Relaxed surfaces of Cd3I6O3H12Cl4F2 (Cm)

Miller indices refer to the conventional cell with roughly a = 7.3 Å, b = 4.3 Å, c = 37.7 Å, beta = 91.3°. A slab's termination, or an adsorbate's site, needn't be the most stable one. Unless it was free, the lattice is the bulk crystal's, which may come from another functional.

A (001) slab (3 Cd, 4 Cl, 2 F, 12 H, 6 I and 3 O atoms), relaxed in r2SCAN+rVV10 with the first 20 atoms held:
30
Lattice="4.2241 0 0 2.0716 3.6812 0 0 0 49.3185" pbc="T T F"
Cl 2.061 1.205 14.472
H 3.071 1.796 15.022
F 3.887 2.273 16.754
H 3.926 0.818 16.965
H 2.638 3.02 16.965
H 5.153 3.013 16.95
O 6.004 3.51 17.215
Cl 1.631 0.953 19.446
H 2.656 1.553 19.959
F 3.478 2.034 21.698
H 3.517 0.578 21.915
H 2.229 2.781 21.915
H 4.742 2.773 21.872
O 5.589 3.268 22.149
I 1.403 0.821 24.871
Cd 5.599 3.274 26.587
I 3.499 2.046 28.313
I 1.389 0.812 31.775
Cd 5.585 3.266 33.498
I 3.485 2.038 35.223
O 0.008 0.005 7.166
H 0.806 0.471 7.614
H 3.431 0.466 7.617
H 2.089 2.762 7.617
Cl 2.122 1.241 8.652
H 3.107 1.817 11.213
Cl 4.158 2.431 11.626
I 1.376 0.805 38.695
Cd 5.572 3.258 40.42
I 3.473 2.031 42.144

A (001) slab (3 Cd, 4 Cl, 2 F, 12 H, 6 I and 3 O atoms), relaxed in r2SCAN+rVV10 with the first 24 atoms held:
30
Lattice="4.2241 0 0 2.0716 3.6812 0 0 0 48.5684" pbc="T T F"
I 1.375 0.804 14.1
Cd 5.571 3.257 15.823
I 3.471 2.03 17.543
O 5.59 3.269 20.255
H 0.094 0.055 20.699
H 2.716 0.05 20.702
H 1.375 2.342 20.702
Cl 1.408 0.823 21.735
H 2.401 1.404 24.265
Cl 3.446 2.015 24.696
Cl 1.35 0.789 27.538
H 2.361 1.38 28.088
F 3.177 1.857 29.819
H 3.215 0.402 30.03
H 1.927 2.605 30.03
H 4.443 2.598 30.015
O 5.293 3.095 30.28
Cl 0.92 0.538 32.511
H 1.946 1.138 33.024
F 2.768 1.618 34.763
H 4.031 2.357 34.937
H 2.806 0.163 34.98
H 1.518 2.366 34.98
O 4.879 2.853 35.215
I 1.389 0.812 7.19
Cd 5.585 3.266 8.912
I 3.485 2.038 10.638
I 0.693 0.405 37.936
Cd 4.888 2.858 39.652
I 2.789 1.631 41.378

A (001) slab (6 Cd, 8 Cl, 4 F, 24 H, 12 I and 6 O atoms), relaxed in r2SCAN+rVV10 with the first 31 atoms held:
60
Lattice="4.2241 0 0 2.0716 3.6812 0 0 0 86.9689" pbc="T T F"
I 1.403 0.821 24.871
Cd 5.599 3.274 26.587
I 3.499 2.046 28.313
I 1.389 0.812 31.775
Cd 5.585 3.266 33.498
I 3.485 2.038 35.223
I 1.375 0.804 38.685
Cd 5.571 3.257 40.408
I 3.471 2.03 42.129
O 5.59 3.269 44.84
H 0.094 0.055 45.284
H 2.716 0.05 45.287
H 1.375 2.342 45.287
Cl 1.408 0.823 46.321
H 2.401 1.404 48.85
Cl 3.446 2.015 49.281
Cl 1.35 0.789 52.123
H 2.361 1.38 52.673
F 3.177 1.857 54.404
H 3.215 0.402 54.615
H 1.927 2.605 54.615
H 4.443 2.598 54.6
O 5.293 3.095 54.865
Cl 0.92 0.538 57.096
H 1.946 1.138 57.609
F 2.768 1.618 59.348
H 4.031 2.357 59.522
H 2.806 0.163 59.565
H 1.518 2.366 59.565
O 4.879 2.853 59.8
I 0.693 0.405 62.521
O 0.008 0.005 7.166
H 0.806 0.471 7.614
H 3.431 0.466 7.617
H 2.089 2.762 7.617
Cl 2.122 1.241 8.652
H 3.107 1.817 11.213
Cl 4.158 2.431 11.626
Cl 2.061 1.205 14.472
H 3.071 1.796 15.022
F 3.887 2.273 16.754
H 3.926 0.818 16.965
H 2.638 3.02 16.965
H 5.153 3.013 16.95
O 6.004 3.51 17.215
Cl 1.631 0.953 19.446
H 2.656 1.553 19.959
F 3.478 2.034 21.698
H 3.517 0.578 21.915
H 2.229 2.781 21.915
H 4.742 2.773 21.872
O 5.589 3.268 22.149
Cd 4.888 2.858 64.237
I 2.789 1.631 65.964
I 0.678 0.397 69.426
Cd 4.874 2.85 71.148
I 2.775 1.622 72.874
I 0.666 0.389 76.346
Cd 4.862 2.843 78.07
I 2.762 1.615 79.795
